Relaxed surfaces of Sc2MoO6 (P321)

Miller indices refer to the conventional cell with roughly a = 8.7 Å, c = 4.8 Å. A slab's termination, or an adsorbate's site, needn't be the most stable one. Unless it was free, the lattice is the bulk crystal's, which may come from another functional.

A (10-10) slab (9 Mo, 54 O and 18 Sc atoms), relaxed in r2SCAN with the first 33 atoms held:
81
Lattice="4.7705 0 0 0 8.7162 0 0 0 38.1955" pbc="T T F"
O 3.458 1.447 14.712
O 3.462 4.404 14.998
O 3.458 7.433 14.995
O 1.308 0.046 15.649
O 1.313 3.075 15.652
O 1.313 5.805 15.935
Sc 0 1.596 16.333
Mo 2.386 4.358 16.582
Sc 2.385 7.42 16.852
O 3.462 2.964 17.334
O 3.462 5.706 17.413
O 3.708 0.144 17.518
O 1.062 1.296 18.183
O 1.313 4.195 18.158
O 1.062 7.276 18.433
Mo 0 0 19.098
Sc 2.385 2.593 19.098
Sc 0 5.523 19.098
O 3.708 7.276 19.763
O 3.708 1.296 20.012
O 3.458 4.195 20.038
O 1.062 0.144 20.677
O 1.308 5.706 20.783
O 1.308 2.964 20.862
Sc 2.385 7.42 21.344
Mo 2.384 4.358 21.614
Sc 0 1.596 21.863
O 3.458 5.805 22.261
O 3.462 0.046 22.547
O 3.458 3.075 22.543
O 1.308 4.404 23.197
O 1.313 7.433 23.201
O 1.313 1.447 23.483
O 3.622 0.241 7.197
O 1.262 7.754 7.912
O 1.727 1.881 8.369
Mo 2.518 0.239 8.454
Sc 0.297 6.79 9.343
O 3.252 7.394 9.591
Sc 2.626 2.956 9.837
O 3.937 4.583 9.841
O 3.539 1.231 9.926
O 0.979 8.246 10.609
O 1.332 5.515 10.657
O 1.024 2.831 10.986
Sc 0.032 1.047 11.51
Mo 0.017 4.399 11.511
Sc 2.43 7.098 11.479
O 3.54 3.02 12.004
O 3.801 5.742 12.363
O 3.441 8.581 12.502
O 1.014 4.448 13.157
O 1.294 1.336 13.263
O 1.336 7.301 13.321
Sc 2.382 3.042 13.784
Mo 2.36 8.705 14.078
Sc 0.012 5.948 14.313
Sc 4.758 5.948 23.883
Mo 2.41 8.705 24.117
Sc 2.388 3.042 24.411
O 3.476 1.336 24.932
O 3.434 7.301 24.875
O 3.756 4.448 25.039
O 1.329 8.581 25.694
O 0.969 5.742 25.832
O 1.231 3.02 26.192
Sc 4.739 1.047 26.686
Mo 4.753 4.399 26.685
Sc 2.341 7.098 26.716
O 3.746 2.831 27.21
O 3.438 5.515 27.539
O 3.792 8.246 27.587
O 1.231 1.231 28.269
Sc 2.144 2.956 28.359
O 0.834 4.583 28.354
O 1.518 7.394 28.605
Sc 4.473 6.79 28.853
Mo 2.253 0.239 29.741
O 3.043 1.881 29.827
O 3.509 7.754 30.284
O 1.149 0.241 30.999
